Relaxed structures from a DFT study of an O vacancy near the interface of Al2O3 on GaN(0001)

They can include metastable forms and reference structures, such as a clean host or a free molecule. Learned potentials proposed many of the starting structures, and made any amorphous part.

A periodic cell (Al104Ga150H8N150O157), relaxed in HSE06:
569
Lattice="11.037 11.47 0 -11.92 11.47 0 -0.3313 -0.3754 23.6772" pbc="T T T"
N -3.625 5.491 0.043
N 0.785 10.082 0.046
N -4.061 16.974 0.046
N 0.355 21.563 0.041
N 2.526 4.008 0.061
N -0.527 4.78 0.129
N -3.18 13.931 0.121
N 8.294 13.924 0.123
N 2.073 15.471 0.088
N -0.97 16.261 0.131
N 0.337 1.69 0.197
N 4.746 6.269 0.183
N -4.522 8.554 0.155
N 6.961 8.558 0.155
N -7.576 9.367 0.19
N 3.897 9.361 0.185
N -5.383 11.644 0.24
N 6.092 11.641 0.238
N -0.113 13.157 0.201
N 4.301 17.733 0.165
N 1.678 7.061 0.259
N -1.443 7.826 0.299
N -2.332 10.889 0.282
N 9.158 10.894 0.279
N 1.24 18.534 0.259
N -1.874 19.308 0.291
Ga -8.932 10.632 0.745
Ga 2.537 10.62 0.746
Ga 4.706 12.946 0.676
Ga -6.759 12.959 0.676
Ga -9.759 13.671 0.695
Ga 1.709 13.661 0.709
Ga -4.566 15.214 0.677
Ga 6.903 15.204 0.676
Ga -7.612 15.939 0.749
Ga -1.006 3.006 0.775
Ga 1.226 5.239 0.797
Ga -1.908 5.997 0.803
Ga -4.93 6.748 0.769
Ga 3.475 7.574 0.824
Ga 0.333 8.352 0.838
Ga -5.813 9.83 0.83
Ga 5.66 9.826 0.825
Ga -0.522 11.335 0.799
Ga -1.447 14.483 0.777
Ga 3.86 15.939 0.75
Ga 0.778 16.716 0.807
Ga -2.346 17.48 0.805
Ga -5.365 18.225 0.777
Ga 3.039 19.044 0.818
Ga -0.099 19.832 0.835
Ga -0.952 22.81 0.8
Ga -2.801 9.085 0.886
Ga 8.684 9.089 0.882
Ga -3.622 12.204 0.855
Ga 7.854 12.197 0.853
N 2.114 2.206 2.67
N -0.978 2.973 2.724
N 4.305 4.492 2.714
N 1.227 5.263 2.741
N -4.952 6.788 2.731
N 6.53 6.791 2.736
N -8.937 10.627 2.711
N 2.536 10.622 2.711
N -0.53 11.376 2.742
N -6.735 12.916 2.668
N 4.738 12.913 2.666
N 1.666 13.673 2.679
N -1.421 14.447 2.729
N -4.524 15.204 2.68
N 6.948 15.199 2.675
N 3.86 15.962 2.714
N 0.783 16.737 2.749
N -0.966 22.847 2.742
N -1.87 6.014 2.754
N 3.434 7.565 2.759
N 0.349 8.331 2.772
N -2.76 9.094 2.81
N 8.723 9.095 2.805
N -5.832 9.858 2.766
N 5.645 9.856 2.762
N -3.634 12.166 2.783
N 7.845 12.162 2.779
N -2.309 17.491 2.756
N 2.994 19.036 2.757
N -0.088 19.805 2.77
Ga -8.488 12.411 3.343
Ga 2.986 12.406 3.343
Ga -6.28 14.689 3.334
Ga 5.193 14.686 3.331
Ga 0.355 1.7 3.357
Ga 2.549 3.978 3.36
Ga -0.537 4.751 3.383
Ga -3.643 5.499 3.358
Ga 4.762 6.276 3.357
Ga 1.67 7.044 3.392
Ga -1.425 7.804 3.388
Ga -4.526 8.57 3.406
Ga 6.956 8.572 3.403
Ga -7.61 9.36 3.374
Ga 3.866 9.359 3.372
Ga 0.791 10.114 3.401
Ga -2.303 10.887 3.401
Ga 9.18 10.886 3.397
Ga -5.414 11.658 3.371
Ga 6.063 11.657 3.366
Ga -0.093 13.169 3.362
Ga -3.196 13.958 3.376
Ga 8.282 13.956 3.367
Ga 2.103 15.448 3.363
Ga -0.981 16.224 3.392
Ga -4.08 16.973 3.364
Ga 4.318 17.744 3.358
Ga 1.23 18.517 3.396
Ga -1.862 19.278 3.391
Ga 0.355 21.586 3.403
N 0.35 1.694 5.316
N 2.543 3.984 5.32
N -0.534 4.75 5.337
N -3.632 5.516 5.311
N 4.761 6.292 5.311
N 1.665 7.043 5.339
N -1.417 7.809 5.339
N -4.515 8.588 5.349
N 6.969 8.59 5.346
N -7.611 9.356 5.327
N 3.866 9.359 5.323
N 0.782 10.108 5.345
N 9.187 10.883 5.344
N -5.404 11.652 5.321
N 6.077 11.654 5.315
N -8.495 12.407 5.305
N 2.98 12.408 5.302
N -0.097 13.164 5.32
N -3.182 13.941 5.335
N 8.298 13.942 5.321
N -6.275 14.695 5.297
N 5.199 14.695 5.293
N 2.096 15.454 5.322
N -0.979 16.22 5.346
N -4.071 16.988 5.316
N 4.316 17.759 5.313
N 1.223 18.513 5.344
N -1.856 19.279 5.342
N 0.345 21.576 5.347
N -2.297 10.884 5.35
Ga 4.319 4.502 5.925
Ga -4.95 6.795 5.948
Ga 6.532 6.799 5.95
Ga 3.434 7.569 5.948
Ga 4.743 12.918 5.944
Ga 6.963 15.206 5.948
Ga 3.871 15.969 5.926
Ga -0.086 -0.083 5.99
Ga 2.105 2.202 5.973
Ga -0.971 2.964 5.97
Ga 1.227 5.262 5.981
Ga -1.868 6.023 5.958
Ga -8.046 7.567 5.954
Ga 0.346 8.323 5.981
Ga -2.735 9.093 5.971
Ga 8.747 9.094 5.974
Ga -5.845 9.872 5.965
Ga 5.636 9.871 5.954
Ga -8.932 10.629 5.976
Ga 2.543 10.631 5.971
Ga -0.531 11.388 5.994
Ga -3.636 12.152 5.969
Ga 7.85 12.154 5.956
Ga -6.733 12.919 5.951
Ga 1.66 13.671 5.974
Ga -1.412 14.434 5.983
Ga -4.514 15.211 5.957
Ga 0.782 16.732 5.99
Ga -2.31 17.496 5.969
Ga -0.096 19.792 5.989
N 2.098 2.201 7.936
N -0.961 2.956 7.93
N -4.067 3.737 7.898
N 4.321 4.518 7.87
N -1.868 6.022 7.909
N -4.938 6.813 7.894
N 6.545 6.82 7.894
N -8.051 7.572 7.904
N 3.431 7.58 7.897
N 0.352 8.317 7.933
N -2.715 9.095 7.92
N -5.848 9.885 7.915
N 5.637 9.886 7.898
N -8.942 10.626 7.926
N 2.532 10.634 7.919
N -11.99 11.377 7.945
N -3.636 12.141 7.926
N 7.86 12.146 7.907
N -6.744 12.924 7.901
N 4.732 12.921 7.89
N 1.652 13.671 7.935
N -1.402 14.424 7.945
N -4.508 15.215 7.91
N 3.868 15.979 7.871
N -2.313 17.495 7.921
N -0.092 19.785 7.944
N -3.151 20.566 7.924
N 1.222 5.264 7.952
N -0.518 11.378 7.95
N 0.773 16.732 7.962
Ga -2.738 2.456 8.54
Ga 2.579 3.984 8.53
Ga -3.633 5.524 8.543
Ga -6.71 6.296 8.488
Ga 4.774 6.309 8.488
Ga -4.5 8.616 8.511
Ga 6.982 8.623 8.513
Ga -7.614 9.359 8.547
Ga 3.868 9.374 8.53
Ga 6.079 11.677 8.539
Ga -3.184 13.925 8.542
Ga -6.286 14.706 8.51
Ga 5.19 14.702 8.499
Ga 2.124 15.448 8.542
Ga 0.342 1.675 8.618
Ga -0.567 4.748 8.564
Ga 1.683 7.061 8.565
Ga -1.409 7.794 8.565
Ga -10.686 10.086 8.613
Ga 0.792 10.087 8.609
Ga -2.286 10.883 8.577
Ga 9.198 10.885 8.574
Ga -5.417 11.675 8.576
Ga -8.495 12.399 8.578
Ga 2.98 12.405 8.581
Ga -0.093 13.141 8.633
Ga -1.017 16.221 8.582
Ga -4.078 17.006 8.562
Ga 1.237 18.527 8.579
Ga -1.852 19.263 8.586
N -6.69 6.309 10.412
N 4.791 6.336 10.412
N -4.484 8.663 10.444
N 6.998 8.683 10.444
N -6.292 14.727 10.441
N 5.185 14.72 10.427
N -2.732 2.465 10.481
N 2.616 3.983 10.489
N -0.586 4.747 10.539
N -3.653 5.526 10.504
N -1.399 7.764 10.514
N -7.622 9.364 10.491
N 3.861 9.397 10.467
N -2.263 10.891 10.525
N 9.229 10.898 10.521
N -5.455 11.725 10.539
N 6.068 11.73 10.477
N -8.522 12.391 10.535
N 2.957 12.406 10.537
N -3.182 13.929 10.478
N 2.149 15.447 10.503
N -4.11 17.015 10.527
N -1.846 19.231 10.541
N 0.332 1.65 10.612
N 1.712 7.035 10.552
N -10.67 10.024 10.579
N 0.806 10.023 10.574
N -0.097 13.109 10.634
N -1.049 16.219 10.558
N 1.26 18.502 10.564
Ga -4.093 3.718 11.045
Ga 1.238 5.22 10.984
Ga -4.954 6.86 11.049
Ga 5.64 9.946 11.05
Ga -4.527 15.196 11.045
Ga 0.778 16.691 11.006
Ga 4.386 4.574 11.07
Ga 6.517 6.895 11.084
Ga -7.98 7.573 11.098
Ga 3.503 7.613 11.07
Ga -2.698 9.11 11.078
Ga 8.784 9.125 11.088
Ga -5.843 9.908 11.074
Ga 4.721 12.977 11.145
Ga -1.449 14.403 11.146
Ga 3.928 16.018 11.063
Ga 2.116 2.217 11.151
Ga -1.006 2.947 11.159
Ga -1.924 6.028 11.221
Ga 0.346 8.238 11.235
Ga -8.933 10.606 11.213
Ga 2.542 10.622 11.21
Ga -3.644 12.147 11.174
Ga 7.85 12.151 11.177
Ga -6.805 13.013 11.196
Ga 1.679 13.688 11.214
Ga -11.978 11.285 11.291
Ga -0.507 11.27 11.296
Ga -2.388 17.503 11.275
Ga -0.097 19.712 11.256
H -3.602 12.103 12.712
H 7.896 12.102 12.719
O 1.141 5.012 12.817
O -4.851 7.324 12.82
O 6.599 7.461 12.838
O 0.65 16.519 12.84
O -7.573 7.443 12.895
O 3.92 7.589 12.87
O -2.387 8.964 12.906
O -6.112 9.904 12.895
O 5.346 10.101 12.858
O -4.611 14.835 12.866
O 6.843 14.833 12.864
O 4.269 16.16 12.921
O -7.093 16.319 12.91
O -2.81 20.478 12.92
O 1.842 2.407 12.983
O 4.423 13.266 12.955
O -7.256 13.546 12.964
O -1.083 3.072 13.119
O -2.356 6.166 13.084
O 0.244 7.83 13.141
O -0.238 10.701 13.095
O -8.877 10.814 13.1
O 2.552 10.854 13.087
O 1.397 13.955 13.058
O -1.536 14.488 13.082
O -2.891 17.644 13.135
O -0.65 22.223 13.092
O -0.198 19.35 13.171
Al -3.311 7.673 13.646
Al -3.755 19.2 13.664
Al 0.592 3.55 13.764
Al -6.137 8.278 13.831
Al 5.314 8.508 13.801
Al 5.137 14.717 13.757
Al -6.296 14.84 13.755
Al 0.048 15.083 13.79
Al -2.792 3.011 13.916
Al 4.116 6.158 13.884
Al 0.94 6.385 13.894
Al 4.183 11.069 13.91
Al -3.208 14.378 13.899
Al 3.571 17.473 13.927
Al 0.393 17.865 13.945
Al -7.283 10.767 13.957
Al -0.895 9.212 14.056
Al -1.322 20.735 14.069
Al 1.144 11.083 14.327
Al -10.319 11.189 14.317
Al -8.923 13.846 14.367
Al 2.331 13.854 14.58
O 2.513 6.217 14.713
O -3.252 12.795 14.738
Al -1.894 5.797 14.795
O 7.002 8.691 14.849
O 8.228 12.921 14.798
O -0.74 16.718 14.824
O 1.977 17.661 14.781
O -0.165 5.264 14.854
O -4.496 8.522 14.863
O -6.388 11.92 14.947
Al -2.593 17.239 14.914
O -6.343 6.745 15.034
O -7.193 9.328 14.994
O 4.295 9.55 14.953
O 3.641 15.008 15.02
O -7.74 15.089 14.991
O -2.668 4.28 15.103
O 5.097 6.967 15.07
O -1.876 7.608 15.091
O 5.127 12.017 15.066
O -2.269 19.128 15.106
O 0.443 0.824 15.193
O 0.69 9.547 15.219
O -2.055 10.224 15.193
O 9.47 10.332 15.214
O -8.858 12.225 15.198
O -0.007 12.199 15.208
O 2.629 12.196 15.208
O -5.229 14.44 15.207
O 6.205 14.532 15.25
O -2.952 15.519 15.174
O 0.285 21.141 15.236
O 1.485 3.135 15.276
Al -1.774 11.944 15.365
Al 9.73 12.068 15.382
O 0.853 14.598 15.376
Al -4.898 12.623 15.553
Al 6.599 12.742 15.641
O -4.407 17.44 15.663
Al -3.543 9.613 15.916
Al 8.002 9.701 15.938
Al 6.535 7.39 16.12
Al -4.939 7.144 16.195
Al -4.096 4.409 16.331
Al -4.461 15.706 16.288
Al 2.542 6.559 16.445
O -4.236 11.082 16.511
Al -7.426 12.302 16.468
Al 4.08 12.331 16.532
Al 1.947 17.947 16.534
Al 0.718 2.077 16.608
Al 4.133 9.232 16.632
O 7.287 11.149 16.565
Al -0.632 16.509 16.628
Al -0.041 5.224 16.677
Al -7.402 9.113 16.686
Al 0.153 13.411 16.657
Al -7.594 15.43 16.72
O -1.102 1.631 16.799
O 0.817 6.751 16.766
O 2.7 8.257 16.805
O -1.613 12.894 16.832
Al 3.865 15.401 16.754
O -1.678 5.859 16.924
O -8.922 8.21 16.853
Al 0.955 8.878 16.853
O -2.21 17.304 16.949
O 0.283 17.921 16.932
Al 0.546 20.621 16.891
Al -1.921 7.617 17.05
Al -2.286 19.093 17.024
O -3.519 8.327 17.118
O 8 8.326 17.073
O -5.781 12.881 17.16
O 5.719 12.949 17.254
O -8.095 13.835 17.284
O 3.339 13.812 17.316
O 3.204 5.23 17.387
O -6.172 7.99 17.351
O 5.374 8.121 17.358
O -0.751 8.884 17.433
O -7.504 10.737 17.434
O -6.011 15.984 17.358
O 2.765 16.673 17.431
O -1.135 20.387 17.434
O 0.238 3.708 17.477
O 4.008 10.784 17.493
O -0.499 15.002 17.518
O 5.412 15.897 17.454
O -2.96 3.865 17.729
O -3.423 15.293 17.768
Al -1.986 2.469 18.029
Al -4.779 11.816 18.039
Al -2.367 13.927 18.017
Al 6.695 11.835 18.09
O 1.044 12.847 18.131
O -10.399 12.913 18.14
O 1.515 9.778 18.448
O -9.918 9.883 18.479
Al -2.442 5.374 18.683
O -3.438 12.64 18.729
Al -2.865 16.833 18.692
O 8.06 12.65 18.755
O -1.828 7.192 19.003
Al -8.602 13.798 18.975
Al 2.828 13.772 19.007
O -2.221 18.694 18.986
Al -6.416 7.653 19.069
Al 5.07 7.702 19.057
Al -1.204 9.332 19.101
Al -1.632 20.805 19.11
O -5.574 10.782 19.224
Al 1.088 11.4 19.175
Al -10.375 11.48 19.207
Al -6.03 16.117 19.183
Al 0.339 3.501 19.343
Al -7.392 10.645 19.342
O 5.917 10.795 19.274
O -0.642 11.033 19.302
Al 5.42 16.078 19.255
O -1.064 22.527 19.293
O -0.918 2.248 19.447
O 2.176 3.691 19.401
O -0.776 4.97 19.415
Al 2.927 5.346 19.375
O 4.645 6.027 19.385
O 1.635 6.64 19.428
O -7.738 8.807 19.41
O -2.796 10.123 19.393
O 8.699 10.134 19.379
Al 4.095 10.649 19.383
Al -0.16 14.934 19.396
O 1.664 15.139 19.36
O -1.224 16.434 19.448
Al 2.462 16.781 19.389
O 3.735 8.814 19.452
O -1.391 13.669 19.509
O 4.181 17.467 19.461
O 1.225 18.119 19.472
O 2.923 12.043 19.607
O -8.514 12.076 19.594
Al 1.496 19.924 19.648
O -3.953 5.165 19.726
Al 1.918 8.441 19.655
Al -2.079 11.972 19.681
Al 9.439 12.006 19.685
O -7.092 14.748 19.674
O 4.33 14.712 19.724
O -4.391 16.682 19.702
Al -0.242 6.667 19.834
Al -0.644 18.142 19.805
O -4.999 8.092 19.948
Al -4.375 9.679 19.864
Al 7.129 9.687 19.875
O 6.49 8.105 19.95
O 0.073 8.49 20.092
O -0.331 19.985 20.071
O -10.338 11.204 21.136
O 1.123 11.151 21.134
O 0.532 3.638 21.294
O 3.046 5.169 21.305
O -7.505 10.618 21.316
O 3.964 10.618 21.338
O 0.072 15.091 21.32
O 2.581 16.592 21.317
O -2.614 12.101 21.416
O 8.894 12.119 21.412
O -5.186 13.572 21.359
O 6.283 13.558 21.365
O 2.017 8.626 21.474
O -9.445 8.661 21.468
O -8.504 13.76 21.549
O 5.351 16.231 21.535
O -6.12 16.257 21.54
O -2.518 3.846 21.596
O -0.728 6.303 21.562
O -4.254 9.755 21.637
O 7.255 9.759 21.643
O 2.921 13.73 21.561
Al -6.676 14.423 21.557
Al 4.778 14.394 21.578
O -2.965 15.337 21.593
O -1.144 17.795 21.551
Al -3.884 5.12 21.653
O -3.477 6.914 21.734
Al -8.748 11.93 21.675
Al 2.69 11.905 21.682
Al -4.323 16.607 21.653
O -3.9 18.396 21.73
O -1.881 20.741 21.748
Al 2.239 3.655 21.832
O -6.664 7.64 21.751
O 4.829 7.643 21.754
O -1.465 9.254 21.768
Al 0.456 9.575 21.777
Al 0.039 21.075 21.769
Al -0.876 4.506 21.924
Al -4.862 8.066 21.893
Al 6.629 8.074 21.896
Al -3.575 13.611 21.911
Al 7.896 13.606 21.918
Al 1.771 15.101 21.874
Al -1.323 16 21.925
Al 4.479 5.903 22.004
Al -7.82 9.007 22.012
Al 3.646 8.993 22.003
Al 4.022 17.359 21.974
Al -2.729 10.474 22.138
Al 8.776 10.486 22.137
Al -2.291 19.003 22.143
Al -1.872 7.52 22.153
H -0.019 1.295 22.855
H 1.348 6.717 22.918
H -5.676 11.237 22.898
H 5.795 11.236 22.896
H -0.468 12.764 22.859
H 0.904 18.182 22.918
N -8.824 11.985 23.652
N 2.637 11.974 23.661
N -6.66 14.341 23.659
N 4.804 14.329 23.657
